Relaxed structures: Fm-3m TiN(100) on Fm-3m Mg2Ge(111)

12 cells of TiN(100) on 6 of Mg2Ge(111), with [011] along [10-1]; the film is strained by +2.0% and −4.7% in the plane and +0.8% along its normal. The learned potential PET-MAD placed the film on the substrate, for up to three pairs of terminations. DFT then relaxed up to 6 Å on each side of the interface, with the rest of the substrate held and the rest of the film rigid, and the same atoms of each slab alone.

The interface (42 Ge, 84 Mg, 72 N and 72 Ti atoms), relaxed in r2SCAN+rVV10:
270
Lattice="-8.9696 0 0 2.2424 -11.6519 0 0 0 50.4" pbc="T T F"
Mg -6.728 -9.061 6.823
Mg -2.243 -9.061 6.823
Mg -4.485 -5.178 6.823
Mg -0.001 -5.178 6.823
Mg -6.728 -1.294 6.823
Mg -2.243 -1.294 6.823
Ge -4.486 -7.768 7.526
Ge -0.002 -7.768 7.526
Ge -6.729 -3.884 7.526
Ge -2.244 -3.884 7.526
Ge -4.486 0 7.526
Ge -0.002 0 7.526
Mg -4.484 -10.357 8.524
Mg 0.001 -10.357 8.524
Mg -6.726 -6.473 8.524
Mg -2.242 -6.473 8.524
Mg -4.484 -2.589 8.524
Mg 0.001 -2.589 8.524
Mg -4.484 -7.768 10.322
Mg 0.001 -7.768 10.322
Mg -6.726 -3.884 10.322
Mg -2.241 -3.884 10.322
Mg -8.968 0 10.322
Mg -4.484 0 10.322
Ge -4.485 -10.357 11.263
Ge 0 -10.357 11.263
Ge -6.727 -6.473 11.263
Ge -2.242 -6.473 11.263
Ge -4.485 -2.589 11.263
Ge 0 -2.589 11.263
Mg -6.727 -9.063 12.163
Mg -2.242 -9.063 12.163
Mg -4.485 -5.179 12.163
Mg 0 -5.179 12.163
Mg -6.727 -1.295 12.163
Mg -2.242 -1.295 12.163
Mg -4.485 -10.357 13.994
Mg 0 -10.357 13.994
Mg -6.727 -6.473 13.994
Mg -2.242 -6.473 13.994
Mg -4.485 -2.589 13.994
Mg 0 -2.589 13.994
Ge -6.727 -9.063 14.909
Ge -2.242 -9.063 14.909
Ge -4.485 -5.179 14.909
Ge 0 -5.179 14.909
Ge -6.727 -1.295 14.909
Ge -2.242 -1.295 14.909
Mg -4.485 -7.768 15.825
Mg 0 -7.768 15.825
Mg -6.727 -3.884 15.825
Mg -2.242 -3.884 15.825
Mg -4.485 0 15.825
Mg 0 0 15.825
Mg -6.727 -9.063 17.656
Mg -2.242 -9.063 17.656
Mg -4.485 -5.179 17.656
Mg 0 -5.179 17.656
Mg -6.727 -1.295 17.656
Mg -2.242 -1.295 17.656
Ge -4.485 -7.768 18.571
Ge 0 -7.768 18.571
Ge -6.727 -3.884 18.571
Ge -2.242 -3.884 18.571
Ge -4.485 0 18.571
Ge 0 0 18.571
Mg -4.485 -10.357 19.487
Mg 0 -10.357 19.487
Mg -6.727 -6.473 19.487
Mg -2.242 -6.473 19.487
Mg -4.485 -2.589 19.487
Mg 0 -2.589 19.487
Mg -4.485 -7.768 21.318
Mg 0 -7.768 21.318
Mg -6.727 -3.884 21.318
Mg -2.242 -3.884 21.318
Mg -4.485 0 21.318
Mg 0 0 21.318
Ge -4.485 -10.357 22.233
Ge 0 -10.357 22.233
Ge -6.727 -6.473 22.233
Ge -2.242 -6.473 22.233
Ge -4.485 -2.589 22.233
Ge 0 -2.589 22.233
Mg -6.727 -9.063 23.149
Mg -2.242 -9.063 23.149
Mg -4.485 -5.179 23.149
Mg 0 -5.179 23.149
Mg -6.727 -1.295 23.149
Mg -2.242 -1.295 23.149
Mg -4.485 -10.357 24.98
Mg 0 -10.357 24.98
Mg -6.727 -6.473 24.98
Mg -2.242 -6.473 24.98
Mg -4.485 -2.589 24.98
Mg 0 -2.589 24.98
Ge -6.72 -9.066 25.877
Ge -2.254 -9.073 25.89
Ge -4.485 -5.185 25.87
Ge -0.004 -5.177 25.87
Ge -6.713 -1.289 25.95
Ge -2.249 -1.28 25.961
Mg -4.461 -7.764 26.815
Mg -0.024 -7.799 26.759
Mg -6.717 -3.879 26.826
Mg -2.264 -3.87 26.827
Mg -2.24 -11.626 26.891
Mg -8.958 -0.016 26.879
Mg -6.683 -9.005 28.57
Mg -4.497 -5.219 28.611
Mg -0.022 -5.243 28.561
Mg -2.286 -9.091 28.687
Mg -6.604 -1.236 28.789
Mg -2.335 -1.227 28.804
Ge -0.043 -7.788 29.47
Ge -6.67 -11.64 29.649
Ge -4.505 -7.676 29.644
Ge -6.72 -3.948 29.58
Ge -2.255 -3.944 29.582
Ge -2.229 -11.576 29.899
Mg 0.007 -2.645 30.06
Mg 0.269 -10.158 30.462
Mg -4.63 -10.129 30.524
Mg -6.972 -6.485 30.475
Mg -2.114 -6.512 30.499
Mg -4.484 -2.863 30.547
N -4.893 -9.53 32.704
N 1.034 -9.518 32.692
N -7.647 -6.542 32.669
N -1.748 -6.542 32.667
N -4.52 -3.596 32.712
N -1.917 -9.483 32.839
Ti -6.545 -11.003 32.901
Ti -6.246 -8.025 32.926
Ti -3.353 -8.036 32.917
Ti -0.335 -8.04 32.853
N -4.714 -6.534 32.853
N -7.532 -3.623 32.895
N -1.509 -3.635 32.903
N -7.333 -0.753 32.879
N -4.339 -0.775 32.946
N -1.376 -0.756 32.88
Ti -3.438 -10.968 32.989
Ti -0.588 -10.994 33.029
Ti -6.094 -5.053 32.966
Ti -3.124 -5.053 32.953
Ti -0.097 -5.053 32.966
Ti -5.987 -2.187 33.037
Ti -2.877 -2.17 33.042
Ti 0.045 -2.182 33.071
Ti 1.072 -9.475 34.938
N -6.299 -8.023 34.935
N -3.321 -8.022 34.946
N -0.322 -8.019 34.915
Ti -7.703 -6.576 34.943
Ti -1.724 -6.567 34.941
N -6.499 -10.926 34.956
N -3.495 -10.925 34.998
N -0.52 -10.929 35.01
Ti -4.915 -9.497 34.954
Ti -1.904 -9.453 34.99
Ti -4.708 -6.556 34.975
N -6.115 -5.11 34.975
N -3.126 -5.109 34.963
N -0.128 -5.113 34.961
Ti -7.516 -3.655 35.041
Ti -1.54 -3.669 35.036
Ti -4.523 -3.646 35.01
N -5.94 -2.194 35.015
N -2.929 -2.192 35.022
N 0.048 -2.195 35.03
Ti -7.333 -0.712 35.036
Ti -4.357 -0.755 35.052
Ti -1.343 -0.716 35.05
Ti -6.303 -8.02 37.046
Ti -0.322 -8.015 37.043
Ti -6.495 -10.927 37.072
Ti -3.506 -10.928 37.087
Ti -0.512 -10.925 37.09
N -4.904 -9.472 37.114
N -1.913 -9.47 37.128
N 1.077 -9.469 37.107
Ti -3.313 -8.016 37.057
N -4.713 -6.564 37.122
N -1.722 -6.564 37.107
N 1.265 -6.568 37.106
Ti -6.114 -5.111 37.071
Ti -3.126 -5.111 37.065
Ti -0.135 -5.116 37.066
N -4.526 -3.653 37.136
N -1.537 -3.656 37.148
Ti -5.929 -2.194 37.096
Ti -2.937 -2.195 37.101
Ti 0.052 -2.191 37.106
N -7.334 -0.734 37.148
N -7.516 -3.653 37.15
N -4.343 -0.734 37.158
N -1.352 -0.733 37.153
N -6.489 -10.932 39.216
N -3.499 -10.932 39.216
N -0.509 -10.932 39.216
Ti -4.902 -9.475 39.249
Ti -1.912 -9.475 39.249
Ti 1.078 -9.475 39.249
N -6.302 -8.019 39.216
N -3.312 -8.019 39.216
N -0.322 -8.019 39.216
Ti -7.705 -6.562 39.249
Ti -4.715 -6.562 39.249
Ti -1.726 -6.562 39.249
N -6.115 -5.106 39.216
N -3.125 -5.106 39.216
N -0.135 -5.106 39.216
Ti -7.518 -3.649 39.249
Ti -4.529 -3.649 39.249
Ti -1.539 -3.649 39.249
N -5.928 -2.193 39.216
N -2.938 -2.193 39.216
N 0.052 -2.193 39.216
Ti -7.332 -0.736 39.249
Ti -4.342 -0.736 39.249
Ti -1.352 -0.736 39.249
Ti -6.492 -10.933 41.336
Ti -3.502 -10.933 41.336
Ti -0.512 -10.933 41.336
Ti -6.305 -8.02 41.336
Ti -3.315 -8.02 41.336
Ti -0.325 -8.02 41.336
Ti -6.118 -5.107 41.336
Ti -3.128 -5.107 41.336
Ti -0.138 -5.107 41.336
Ti -5.931 -2.194 41.336
Ti -2.941 -2.194 41.336
Ti 0.049 -2.194 41.336
N -4.901 -9.476 41.359
N -1.911 -9.476 41.359
N 1.079 -9.476 41.359
N -7.704 -6.563 41.359
N -4.714 -6.563 41.359
N -1.724 -6.563 41.359
N -7.517 -3.65 41.359
N -4.527 -3.65 41.359
N -1.537 -3.65 41.359
N -7.33 -0.737 41.359
N -4.34 -0.737 41.359
N -1.35 -0.737 41.359
Ti -4.901 -9.476 43.354
Ti -1.911 -9.476 43.354
Ti 1.079 -9.476 43.354
Ti -7.704 -6.564 43.354
Ti -4.714 -6.564 43.354
Ti -1.724 -6.564 43.354
Ti -7.517 -3.651 43.354
Ti -4.527 -3.651 43.354
Ti -1.537 -3.651 43.354
Ti -7.33 -0.738 43.354
Ti -4.34 -0.738 43.354
Ti -1.351 -0.738 43.354
N -6.486 -10.93 43.558
N -3.496 -10.93 43.558
N -0.507 -10.93 43.558
N -6.299 -8.017 43.558
N -3.31 -8.017 43.558
N -0.32 -8.017 43.558
N -6.113 -5.104 43.558
N -3.123 -5.104 43.558
N -0.133 -5.104 43.558
N -5.926 -2.191 43.558
N -2.936 -2.191 43.558
N 0.054 -2.191 43.558

The strained slab of Fm-3m TiN(100) alone (72 N and 72 Ti atoms), relaxed in r2SCAN+rVV10:
144
Lattice="-8.9696 0 0 2.2424 -11.6519 0 0 0 24" pbc="T T F"
N -4.902 -9.475 6.634
N -1.912 -9.475 6.634
N 1.078 -9.475 6.634
N -7.705 -6.562 6.634
N -4.715 -6.562 6.634
N -1.725 -6.562 6.634
N -7.518 -3.649 6.634
N -4.528 -3.649 6.634
N -1.538 -3.649 6.634
N -7.331 -0.737 6.634
N -4.341 -0.737 6.634
N -1.352 -0.736 6.634
Ti -6.49 -10.932 6.825
Ti -3.5 -10.932 6.825
Ti -0.511 -10.932 6.825
Ti -6.304 -8.019 6.825
Ti -3.314 -8.019 6.825
Ti -0.324 -8.019 6.825
Ti -6.117 -5.106 6.825
Ti -3.127 -5.106 6.825
Ti -0.137 -5.106 6.825
Ti -5.93 -2.193 6.825
Ti -2.94 -2.193 6.825
Ti 0.05 -2.193 6.825
N -6.49 -10.931 8.806
N -3.5 -10.931 8.806
N -0.511 -10.932 8.806
Ti -4.902 -9.475 8.85
N -6.303 -8.018 8.806
N -3.314 -8.019 8.806
N -0.324 -8.019 8.806
Ti -7.705 -6.562 8.85
Ti -1.725 -6.562 8.85
N -6.117 -5.106 8.806
N -3.127 -5.105 8.806
N -0.137 -5.105 8.806
Ti -4.528 -3.649 8.85
Ti -1.539 -3.649 8.85
N -5.929 -2.192 8.806
N -2.94 -2.192 8.806
N 0.05 -2.193 8.806
Ti -7.331 -0.736 8.85
Ti -4.341 -0.736 8.85
Ti -1.912 -9.475 8.85
Ti 1.078 -9.475 8.85
Ti -4.715 -6.562 8.85
Ti -7.518 -3.648 8.85
Ti -1.351 -0.736 8.85
Ti -6.49 -10.932 10.901
Ti -3.5 -10.931 10.901
Ti -0.511 -10.932 10.901
Ti -6.303 -8.018 10.901
Ti -3.313 -8.018 10.901
Ti -0.323 -8.018 10.901
Ti -6.116 -5.105 10.901
Ti -3.126 -5.105 10.901
Ti -0.137 -5.106 10.901
Ti -5.93 -2.192 10.901
Ti -2.94 -2.193 10.901
Ti 0.05 -2.192 10.901
N -4.902 -9.475 10.971
N -1.912 -9.475 10.971
N 1.078 -9.475 10.971
N -7.705 -6.562 10.971
N -4.715 -6.562 10.971
N -1.725 -6.562 10.971
N -7.518 -3.649 10.971
N -4.528 -3.649 10.971
N -1.538 -3.649 10.971
N -7.331 -0.736 10.971
N -4.341 -0.736 10.971
N -1.351 -0.736 10.971
N -6.489 -10.931 13.049
N -3.499 -10.931 13.049
N -0.509 -10.931 13.049
N -6.302 -8.018 13.049
N -3.312 -8.018 13.049
N -0.322 -8.018 13.049
N -6.115 -5.105 13.049
N -3.125 -5.105 13.049
N -0.135 -5.105 13.049
N -5.928 -2.192 13.049
N -2.938 -2.192 13.049
N 0.051 -2.192 13.049
Ti -4.903 -9.474 13.082
Ti -1.913 -9.474 13.082
Ti 1.077 -9.474 13.082
Ti -7.706 -6.561 13.082
Ti -4.716 -6.561 13.082
Ti -1.726 -6.561 13.082
Ti -7.519 -3.648 13.082
Ti -4.529 -3.648 13.082
Ti -1.539 -3.648 13.082
Ti -7.332 -0.736 13.082
Ti -4.342 -0.736 13.082
Ti -1.352 -0.736 13.082
Ti -6.492 -10.932 15.169
Ti -3.502 -10.932 15.169
Ti -0.512 -10.932 15.169
N -4.901 -9.475 15.192
N -1.911 -9.475 15.192
N 1.079 -9.475 15.192
Ti -6.305 -8.019 15.169
Ti -3.315 -8.019 15.169
Ti -0.326 -8.019 15.169
N -7.704 -6.562 15.192
N -4.714 -6.562 15.192
N -1.724 -6.562 15.192
Ti -6.118 -5.106 15.169
Ti -3.128 -5.106 15.169
Ti -0.139 -5.106 15.169
N -7.517 -3.649 15.192
N -4.527 -3.649 15.192
N -1.537 -3.649 15.192
Ti -5.931 -2.194 15.169
Ti -2.942 -2.194 15.169
Ti 0.048 -2.194 15.169
N -7.33 -0.737 15.192
N -4.34 -0.737 15.192
N -1.351 -0.737 15.192
Ti -4.901 -9.476 17.187
Ti -1.912 -9.476 17.187
Ti 1.078 -9.476 17.187
Ti -7.704 -6.563 17.187
Ti -4.715 -6.563 17.187
Ti -1.725 -6.563 17.187
Ti -7.518 -3.65 17.187
Ti -4.528 -3.65 17.187
Ti -1.538 -3.65 17.187
Ti -7.331 -0.737 17.187
Ti -4.341 -0.737 17.187
Ti -1.351 -0.737 17.187
N -6.487 -10.93 17.391
N -3.497 -10.93 17.391
N -0.507 -10.93 17.391
N -6.3 -8.017 17.391
N -3.31 -8.017 17.391
N -0.32 -8.017 17.391
N -6.113 -5.104 17.391
N -3.123 -5.104 17.391
N -0.133 -5.104 17.391
N -5.926 -2.191 17.391
N -2.936 -2.191 17.391
N 0.054 -2.191 17.391
